Relaxed structures from a DFT study of W on Rh's site at the 1/2⟨110⟩ 60° dislocation in Rh (Fm-3m)

They can include metastable forms and reference structures, such as a clean host or a free molecule. Learned potentials proposed many of the starting structures, and made any amorphous part.

The defect in the dipole's cell (Rh629W), relaxed in PBEsol with the first 420 atoms held:
630
Lattice="40.6923 0 -0.6684 1.2043 26.2167 0.6924 0 0 8.0214" pbc="T T T"
Rh 19.523 1.009 -0.283
Rh 39.639 9.877 -0.299
Rh 29.058 0.848 -0.168
Rh 24.29 0.858 -0.246
Rh 25.884 3.016 -0.175
Rh 21.156 3.115 -0.21
Rh 22.783 5.244 -0.15
Rh 38.204 7.618 -0.202
Rh 35.098 9.699 -0.171
Rh 36.579 11.949 -0.233
Rh 33.828 0.95 -0.06
Rh 30.61 3.037 -0.112
Rh 35.337 3.162 -0.056
Rh 27.461 5.187 -0.125
Rh 32.133 5.243 -0.098
Rh 36.815 5.379 -0.078
Rh 33.62 7.463 -0.122
Rh 38.6 1.124 0.007
Rh 40.088 3.338 0.003
Rh 2.021 7.829 0.24
Rh 33.509 24.956 0.602
Rh 0.868 5.543 0.703
Rh 35.343 20.712 0.672
Rh 36.815 22.917 0.705
Rh 38.303 25.131 0.701
Rh 2.701 1.299 0.774
Rh 40.088 20.876 0.786
Rh 41.566 23.092 0.764
Rh 7.524 1.367 0.937
Rh 4.237 3.482 0.891
Rh 40.325 14.306 0.942
Rh 38.699 18.637 0.91
Rh 17.13 1.117 1.041
Rh 12.33 1.321 1.006
Rh 9.119 3.534 1.036
Rh 40.47 7.722 1.049
Rh 38.845 12.043 1.031
Rh 37.264 16.377 1.008
Rh 26.672 0.838 1.121
Rh 21.91 0.917 1.071
Rh 23.523 3.05 1.142
Rh 18.78 3.206 1.115
Rh 13.991 3.427 1.091
Rh 5.761 5.64 1.101
Rh 37.373 9.78 1.11
Rh 35.793 14.118 1.095
Rh 31.446 0.884 1.229
Rh 28.246 3.013 1.191
Rh 25.124 5.201 1.198
Rh 29.797 5.202 1.227
Rh 20.435 5.313 1.179
Rh 34.471 5.305 1.249
Rh 15.682 5.508 1.171
Rh 10.679 5.668 1.161
Rh 31.317 7.41 1.23
Rh 35.918 7.533 1.186
Rh 13.092 7.872 1.235
Rh 32.817 9.634 1.207
Rh 34.31 11.87 1.167
Rh 36.211 1.033 1.312
Rh 32.972 3.09 1.255
Rh 37.709 3.246 1.306
Rh 39.172 5.462 1.281
Rh 8.712 7.89 1.279
Rh 14.644 9.988 1.295
Rh 10.167 10.113 1.344
Rh 4.257 7.856 1.431
Rh 5.706 10.07 1.444
Rh 7.198 12.293 1.428
Rh 11.697 12.292 1.371
Rh 13.247 14.443 1.402
Rh 8.709 14.504 1.432
Rh 2.382 25.305 1.436
Rh 2.685 12.212 1.54
Rh 4.172 14.444 1.496
Rh 1.112 16.556 1.548
Rh 5.676 16.668 1.478
Rh 10.244 16.691 1.451
Rh 2.59 18.792 1.498
Rh 7.199 18.879 1.478
Rh 11.812 18.861 1.483
Rh 4.077 21.012 1.474
Rh 13.427 21.012 1.526
Rh 8.749 21.069 1.501
Rh 5.6 23.218 1.488
Rh 7.151 25.407 1.544
Rh 1.209 9.975 1.613
Rh 15.054 23.141 1.586
Rh 10.326 23.24 1.551
Rh 11.919 25.398 1.622
Rh 16.687 25.248 1.658
Rh 31.1 24.913 1.846
Rh 34.413 22.821 1.972
Rh 35.906 25.035 1.999
Rh 0.304 1.219 2.051
Rh 1.797 3.434 2.077
Rh 37.731 20.793 2.1
Rh 39.194 23.009 2.075
Rh 40.692 25.222 2.07
Rh 5.11 1.342 2.204
Rh 40.986 18.722 2.196
Rh 9.931 1.367 2.315
Rh 6.673 3.512 2.323
Rh 3.327 5.594 2.303
Rh 41.111 12.137 2.288
Rh 39.531 16.474 2.272
Rh 36.434 18.532 2.334
Rh 24.29 0.858 2.428
Rh 19.523 1.009 2.391
Rh 14.732 1.227 2.363
Rh 16.392 3.313 2.441
Rh 11.568 3.517 2.406
Rh 39.639 9.877 2.374
Rh 36.579 11.949 2.441
Rh 38.059 14.212 2.351
Rh 35.003 16.28 2.438
Rh 29.058 0.848 2.506
Rh 25.884 3.016 2.499
Rh 21.156 3.115 2.464
Rh 22.783 5.244 2.524
Rh 27.461 5.187 2.549
Rh 18.073 5.403 2.511
Rh 13.223 5.612 2.504
Rh 8.193 5.663 2.482
Rh 38.204 7.618 2.472
Rh 35.098 9.699 2.502
Rh 33.828 0.95 2.613
Rh 30.61 3.037 2.562
Rh 35.337 3.162 2.617
Rh 32.133 5.243 2.576
Rh 36.815 5.379 2.596
Rh 33.62 7.463 2.552
Rh 15.296 7.746 2.563
Rh 10.905 7.923 2.589
Rh 38.6 1.124 2.681
Rh 40.088 3.338 2.677
Rh 6.492 7.859 2.666
Rh 7.936 10.096 2.723
Rh 12.404 10.082 2.652
Rh 9.446 12.31 2.731
Rh 4.946 12.263 2.812
Rh 6.442 14.485 2.795
Rh 10.978 14.492 2.751
Rh 3.393 16.621 2.843
Rh 7.96 16.694 2.798
Rh 12.528 16.655 2.783
Rh 4.893 18.845 2.82
Rh 9.506 18.885 2.816
Rh 1.739 20.95 2.801
Rh 6.413 21.054 2.822
Rh 3.238 23.165 2.794
Rh 4.764 25.371 2.82
Rh 2.021 7.829 2.913
Rh 3.464 10.04 2.855
Rh 1.901 14.385 2.884
Rh 11.086 21.055 2.852
Rh 7.963 23.243 2.859
Rh 12.687 23.206 2.908
Rh 9.538 25.418 2.928
Rh 14.3 25.339 2.979
Rh 35.343 20.712 3.346
Rh 33.509 24.956 3.276
Rh 2.701 1.299 3.447
Rh 0.868 5.543 3.376
Rh 36.815 22.917 3.379
Rh 41.566 23.092 3.438
Rh 38.303 25.131 3.375
Rh 40.088 20.876 3.459
Rh 7.524 1.367 3.611
Rh 4.237 3.482 3.565
Rh 40.325 14.306 3.616
Rh 38.699 18.637 3.584
Rh 21.91 0.917 3.744
Rh 17.13 1.117 3.714
Rh 12.33 1.321 3.679
Rh 9.119 3.534 3.71
Rh 40.47 7.722 3.722
Rh 38.845 12.043 3.705
Rh 37.264 16.377 3.682
Rh 26.672 0.838 3.795
Rh 23.523 3.05 3.816
Rh 18.78 3.206 3.788
Rh 13.991 3.427 3.765
Rh 15.682 5.508 3.845
Rh 5.761 5.64 3.775
Rh 10.679 5.668 3.835
Rh 37.373 9.78 3.784
Rh 34.31 11.87 3.84
Rh 35.793 14.118 3.769
Rh 31.446 0.884 3.903
Rh 28.247 3.013 3.864
Rh 32.972 3.09 3.929
Rh 25.124 5.201 3.871
Rh 29.797 5.202 3.901
Rh 20.435 5.313 3.852
Rh 34.471 5.305 3.923
Rh 31.317 7.41 3.904
Rh 35.918 7.533 3.86
Rh 13.092 7.872 3.909
Rh 32.817 9.634 3.881
Rh 36.211 1.033 3.985
Rh 37.709 3.246 3.98
Rh 39.172 5.462 3.955
Rh 8.712 7.89 3.953
Rh 14.644 9.988 3.969
Rh 10.167 10.113 4.018
Rh 11.697 12.292 4.044
Rh 4.257 7.856 4.105
Rh 5.706 10.07 4.117
Rh 7.198 12.293 4.102
Rh 13.247 14.443 4.076
Rh 8.709 14.504 4.106
Rh 10.244 16.691 4.125
Rh 4.077 21.012 4.148
Rh 2.382 25.305 4.11
Rh 2.685 12.212 4.213
Rh 4.172 14.444 4.17
Rh 1.112 16.556 4.222
Rh 5.676 16.668 4.152
Rh 2.59 18.792 4.172
Rh 7.199 18.879 4.152
Rh 11.812 18.861 4.156
Rh 13.427 21.012 4.2
Rh 8.749 21.069 4.175
Rh 5.6 23.218 4.161
Rh 10.326 23.24 4.225
Rh 7.151 25.407 4.217
Rh 1.209 9.975 4.286
Rh 15.054 23.141 4.26
Rh 16.687 25.248 4.332
Rh 11.919 25.398 4.295
Rh 31.1 24.913 4.519
Rh 34.413 22.821 4.646
Rh 0.304 1.219 4.725
Rh 39.194 23.009 4.749
Rh 35.906 25.035 4.672
Rh 40.692 25.222 4.744
Rh 1.797 3.434 4.751
Rh 37.731 20.793 4.774
Rh 5.11 1.342 4.877
Rh 39.531 16.474 4.946
Rh 40.986 18.722 4.87
Rh 14.732 1.227 5.036
Rh 9.931 1.367 4.989
Rh 6.672 3.512 4.996
Rh 3.327 5.594 4.977
Rh 39.639 9.877 5.048
Rh 41.111 12.137 4.962
Rh 38.059 14.212 5.025
Rh 36.434 18.532 5.008
Rh 24.29 0.858 5.102
Rh 19.523 1.009 5.065
Rh 21.156 3.115 5.138
Rh 16.392 3.313 5.115
Rh 11.568 3.517 5.079
Rh 38.204 7.618 5.146
Rh 36.579 11.949 5.114
Rh 35.003 16.28 5.112
Rh 29.058 0.848 5.18
Rh 25.884 3.016 5.173
Rh 30.61 3.037 5.236
Rh 22.783 5.244 5.198
Rh 27.461 5.187 5.223
Rh 32.133 5.243 5.25
Rh 18.073 5.403 5.184
Rh 13.223 5.612 5.177
Rh 8.193 5.663 5.156
Rh 33.62 7.463 5.226
Rh 15.296 7.746 5.237
Rh 35.098 9.699 5.176
Rh 33.828 0.95 5.287
Rh 35.337 3.162 5.291
Rh 40.088 3.338 5.35
Rh 36.815 5.379 5.27
Rh 6.492 7.859 5.34
Rh 10.905 7.923 5.263
Rh 12.404 10.082 5.325
Rh 38.6 1.124 5.354
Rh 7.936 10.096 5.397
Rh 9.446 12.31 5.404
Rh 10.978 14.492 5.425
Rh 3.464 10.04 5.529
Rh 4.946 12.263 5.486
Rh 6.442 14.485 5.469
Rh 3.393 16.621 5.517
Rh 7.96 16.694 5.472
Rh 12.528 16.655 5.456
Rh 4.893 18.845 5.494
Rh 9.506 18.885 5.49
Rh 1.739 20.95 5.475
Rh 6.413 21.054 5.496
Rh 11.086 21.055 5.526
Rh 3.238 23.165 5.468
Rh 7.963 23.243 5.533
Rh 4.764 25.371 5.494
Rh 2.021 7.829 5.587
Rh 1.901 14.385 5.557
Rh 12.687 23.206 5.582
Rh 9.538 25.418 5.602
Rh 14.3 25.339 5.653
Rh 33.509 24.956 5.95
Rh 0.868 5.543 6.05
Rh 35.343 20.712 6.02
Rh 38.303 25.131 6.049
Rh 2.701 1.299 6.121
Rh 40.088 20.876 6.133
Rh 36.815 22.917 6.052
Rh 41.566 23.092 6.112
Rh 4.237 3.482 6.239
Rh 7.524 1.367 6.284
Rh 40.325 14.306 6.29
Rh 38.699 18.637 6.258
Rh 21.91 0.917 6.418
Rh 17.13 1.117 6.388
Rh 12.33 1.321 6.353
Rh 13.991 3.427 6.438
Rh 9.119 3.534 6.383
Rh 5.761 5.64 6.449
Rh 40.47 7.722 6.396
Rh 38.845 12.043 6.378
Rh 35.793 14.118 6.442
Rh 37.264 16.377 6.356
Rh 26.672 0.838 6.469
Rh 23.523 3.05 6.489
Rh 28.247 3.013 6.538
Rh 18.78 3.206 6.462
Rh 25.124 5.201 6.545
Rh 20.435 5.313 6.526
Rh 15.682 5.508 6.518
Rh 10.679 5.668 6.509
Rh 35.918 7.533 6.533
Rh 37.373 9.78 6.457
Rh 34.31 11.87 6.514
Rh 31.446 0.884 6.576
Rh 32.972 3.09 6.603
Rh 29.797 5.202 6.575
Rh 34.471 5.305 6.596
Rh 39.172 5.462 6.629
Rh 31.317 7.41 6.577
Rh 8.712 7.89 6.627
Rh 13.092 7.872 6.583
Rh 32.817 9.634 6.554
Rh 14.644 9.988 6.643
Rh 36.211 1.033 6.659
Rh 37.709 3.246 6.654
Rh 10.167 10.113 6.691
Rh 11.697 12.292 6.718
Rh 4.257 7.856 6.778
Rh 5.706 10.071 6.791
Rh 7.198 12.293 6.775
Rh 4.172 14.444 6.843
Rh 13.247 14.443 6.75
Rh 8.709 14.504 6.78
Rh 5.676 16.668 6.826
Rh 10.244 16.691 6.799
Rh 2.59 18.792 6.846
Rh 7.199 18.879 6.826
Rh 11.812 18.861 6.83
Rh 4.077 21.012 6.821
Rh 8.749 21.069 6.848
Rh 5.6 23.218 6.835
Rh 2.382 25.305 6.784
Rh 2.685 12.212 6.887
Rh 1.112 16.556 6.895
Rh 13.427 21.012 6.874
Rh 15.054 23.141 6.934
Rh 10.326 23.24 6.898
Rh 7.151 25.407 6.891
Rh 1.209 9.975 6.96
Rh 16.687 25.248 7.006
Rh 11.919 25.398 6.969
Rh 31.1 24.913 7.193
Rh 34.413 22.821 7.319
Rh 35.906 25.035 7.346
Rh 0.304 1.219 7.398
Rh 1.797 3.434 7.424
Rh 37.731 20.793 7.447
Rh 39.194 23.009 7.422
Rh 40.692 25.222 7.417
Rh 40.986 18.722 7.544
Rh 5.11 1.342 7.551
Rh 41.111 12.137 7.635
Rh 39.531 16.474 7.62
Rh 14.732 1.227 7.71
Rh 9.931 1.367 7.662
Rh 6.672 3.512 7.67
Rh 3.327 5.594 7.651
Rh 38.059 14.212 7.698
Rh 36.434 18.532 7.681
Rh 16.392 3.313 7.788
Rh 11.568 3.517 7.753
Rh 8.193 5.663 7.829
Rh 35.003 16.28 7.785
Rh 18.073 5.403 7.858
Rh 13.223 5.612 7.851
Rh 15.296 7.746 7.911
Rh 10.905 7.924 7.936
Rh 6.492 7.859 8.014
Rh 12.404 10.082 7.999
Rh 7.936 10.096 8.07
Rh 9.446 12.31 8.078
Rh 6.442 14.485 8.143
Rh 10.978 14.492 8.1
Rh 7.96 16.694 8.146
Rh 12.528 16.655 8.131
Rh 1.739 20.95 8.149
Rh 3.238 23.165 8.142
Rh 3.464 10.04 8.202
Rh 4.946 12.263 8.16
Rh 1.901 14.385 8.232
Rh 3.393 16.621 8.191
Rh 4.893 18.845 8.168
Rh 9.506 18.885 8.164
Rh 6.413 21.054 8.171
Rh 11.086 21.055 8.2
Rh 7.963 23.243 8.207
Rh 4.764 25.371 8.168
Rh 12.687 23.206 8.256
Rh 14.3 25.339 8.327
Rh 9.538 25.418 8.276
Rh 33.527 14.042 -0.162
Rh 24.398 7.395 -0.107
Rh 29.012 7.377 -0.102
Rh 19.806 7.522 -0.112
Rh 25.967 9.563 -0.076
Rh 30.535 9.586 -0.102
Rh 21.407 9.663 -0.065
Rh 27.5 11.753 -0.053
Rh 32.04 11.81 -0.119
Rh 22.966 11.817 -0.026
Rh 24.512 13.98 0.002
Rh 29.013 13.965 -0.046
Rh 26.048 16.14 0.033
Rh 23.11 18.376 0.132
Rh 27.511 18.36 0.103
Rh 25.528 20.589 0.214
Rh 30.449 20.616 0.273
Rh 27.093 22.721 0.339
Rh 22.22 22.831 0.284
Rh 23.881 24.938 0.369
Rh 28.687 24.889 0.438
Rh 31.972 22.773 0.482
Rh 34.193 18.426 1.138
Rh 22.097 7.446 1.227
Rh 26.704 7.372 1.235
Rh 17.535 7.623 1.224
Rh 31.269 13.99 1.239
Rh 32.748 16.215 1.199
Rh 23.683 9.598 1.268
Rh 28.253 9.561 1.252
Rh 19.14 9.757 1.275
Rh 25.238 11.747 1.308
Rh 29.771 11.769 1.255
Rh 20.702 11.896 1.319
Rh 16.196 12.115 1.341
Rh 26.764 13.945 1.329
Rh 28.295 16.159 1.341
Rh 22.261 14.032 1.366
Rh 17.762 14.251 1.384
Rh 23.81 16.172 1.374
Rh 19.306 16.39 1.442
Rh 14.805 16.589 1.444
Rh 29.727 18.399 1.388
Rh 25.302 18.338 1.465
Rh 20.909 18.505 1.49
Rh 16.401 18.732 1.489
Rh 18.14 20.853 1.539
Rh 28.014 20.589 1.569
Rh 23.003 20.666 1.56
Rh 24.649 22.751 1.644
Rh 19.819 22.942 1.609
Rh 32.882 20.661 1.741
Rh 29.536 22.743 1.725
Rh 26.282 24.891 1.734
Rh 21.479 25.029 1.688
Rh 33.528 14.041 2.512
Rh 24.397 7.393 2.567
Rh 29.013 7.376 2.572
Rh 19.806 7.524 2.561
Rh 25.968 9.559 2.599
Rh 30.535 9.586 2.572
Rh 21.406 9.665 2.608
Rh 16.886 9.867 2.619
Rh 27.506 11.749 2.62
Rh 22.967 11.815 2.65
Rh 32.04 11.81 2.555
Rh 29.017 13.957 2.625
Rh 30.515 16.183 2.608
Rh 31.96 18.401 2.622
Rh 18.446 12 2.667
Rh 13.948 12.222 2.691
Rh 24.514 13.966 2.688
Rh 20.012 14.142 2.711
Rh 15.508 14.357 2.73
Rh 26.043 16.143 2.714
Rh 21.57 16.268 2.754
Rh 17.065 16.498 2.776
Rh 23.113 18.384 2.81
Rh 27.503 18.357 2.772
Rh 18.669 18.634 2.827
Rh 14.112 18.809 2.824
Rh 25.527 20.595 2.888
Rh 30.449 20.616 2.947
Rh 20.538 20.748 2.879
Rh 15.776 20.943 2.871
Rh 17.43 23.05 2.935
Rh 27.092 22.723 3.013
Rh 22.224 22.832 2.959
Rh 23.881 24.939 3.044
Rh 19.079 25.139 3.009
Rh 28.687 24.89 3.112
Rh 31.972 22.773 3.156
Rh 34.193 18.426 3.813
Rh 22.097 7.446 3.9
Rh 26.704 7.372 3.907
Rh 17.535 7.623 3.897
Rh 23.683 9.598 3.942
Rh 28.252 9.56 3.927
Rh 19.14 9.757 3.949
Rh 29.771 11.769 3.931
Rh 31.268 13.99 3.915
Rh 32.748 16.215 3.869
Rh 25.239 11.747 3.965
Rh 20.701 11.897 3.997
Rh 16.196 12.115 4.015
Rh 26.764 13.946 3.995
Rh 22.262 14.035 4.033
Rh 28.295 16.158 3.991
Rh 17.761 14.25 4.058
Rh 23.805 16.182 4.103
Rh 19.306 16.387 4.095
Rh 14.805 16.588 4.115
Rh 25.304 18.342 4.134
Rh 29.725 18.399 4.059
Rh 20.909 18.503 4.154
Rh 16.401 18.732 4.164
Rh 28.013 20.592 4.241
Rh 22.999 20.665 4.211
Rh 18.14 20.853 4.213
Rh 24.647 22.752 4.318
Rh 19.819 22.941 4.283
Rh 32.882 20.661 4.415
Rh 29.536 22.743 4.399
Rh 26.281 24.891 4.409
Rh 21.479 25.029 4.36
Rh 24.398 7.395 5.242
Rh 29.011 7.377 5.246
Rh 19.806 7.523 5.234
Rh 30.535 9.586 5.246
Rh 32.04 11.81 5.229
Rh 33.527 14.042 5.186
Rh 25.967 9.562 5.275
Rh 21.407 9.665 5.281
Rh 16.885 9.866 5.293
Rh 22.967 11.818 5.324
Rh 27.5 11.753 5.294
Rh 18.443 12 5.34
Rh 29.013 13.965 5.299
Rh 30.512 16.185 5.284
Rh 31.958 18.401 5.296
Rh 13.948 12.222 5.365
Rh 24.512 13.982 5.368
Rh 20.01 14.135 5.386
Rh 15.508 14.358 5.405
Rh 26.041 16.147 5.395
Rh 21.566 16.265 5.437
Rh 27.511 18.363 5.441
Rh 17.066 16.498 5.451
Rh 23.109 18.381 5.498
Rh 18.673 18.628 5.499
Rh 14.113 18.808 5.498
Rh 15.776 20.943 5.545
Rh 25.521 20.592 5.559
Rh 30.448 20.615 5.621
Rh 20.537 20.745 5.551
Rh 22.221 22.831 5.635
Rh 17.431 23.05 5.609
Rh 27.092 22.722 5.687
Rh 23.88 24.938 5.719
Rh 19.081 25.139 5.683
Rh 31.972 22.773 5.83
Rh 28.687 24.889 5.786
Rh 32.749 16.215 6.544
Rh 34.191 18.426 6.486
Rh 22.097 7.447 6.574
Rh 26.705 7.37 6.582
Rh 17.537 7.626 6.571
Rh 23.684 9.605 6.616
Rh 28.252 9.561 6.6
Rh 19.139 9.755 6.623
Rh 25.234 11.765 6.647
Rh 29.769 11.771 6.604
Rh 31.267 13.991 6.587
Rh 20.691 11.875 6.667
Rh 16.196 12.116 6.689
Rh 26.771 13.942 6.67
Rh 22.263 14.043 6.711
Rh 17.763 14.252 6.732
Rh 28.283 16.16 6.677
Rh 29.724 18.396 6.734
W 23.814 16.194 6.75
Rh 19.319 16.384 6.78
Rh 14.803 16.588 6.79
Rh 25.328 18.331 6.81
Rh 20.907 18.511 6.835
Rh 16.402 18.732 6.837
Rh 23.002 20.646 6.896
Rh 28.014 20.59 6.915
Rh 18.14 20.852 6.887
Rh 24.644 22.741 6.992
Rh 19.82 22.941 6.957
Rh 21.479 25.03 7.035
Rh 32.882 20.661 7.089
Rh 29.537 22.743 7.073
Rh 26.281 24.889 7.082
Rh 16.885 9.867 7.967
Rh 18.444 12 8.015
Rh 13.948 12.222 8.038
Rh 30.512 16.184 7.954
Rh 31.958 18.401 7.969
Rh 20.008 14.134 8.059
Rh 15.509 14.358 8.078
Rh 21.571 16.261 8.092
Rh 17.066 16.497 8.122
Rh 18.672 18.628 8.175
Rh 14.113 18.808 8.171
Rh 20.537 20.745 8.227
Rh 15.776 20.943 8.219
Rh 17.431 23.05 8.283
Rh 19.081 25.139 8.357
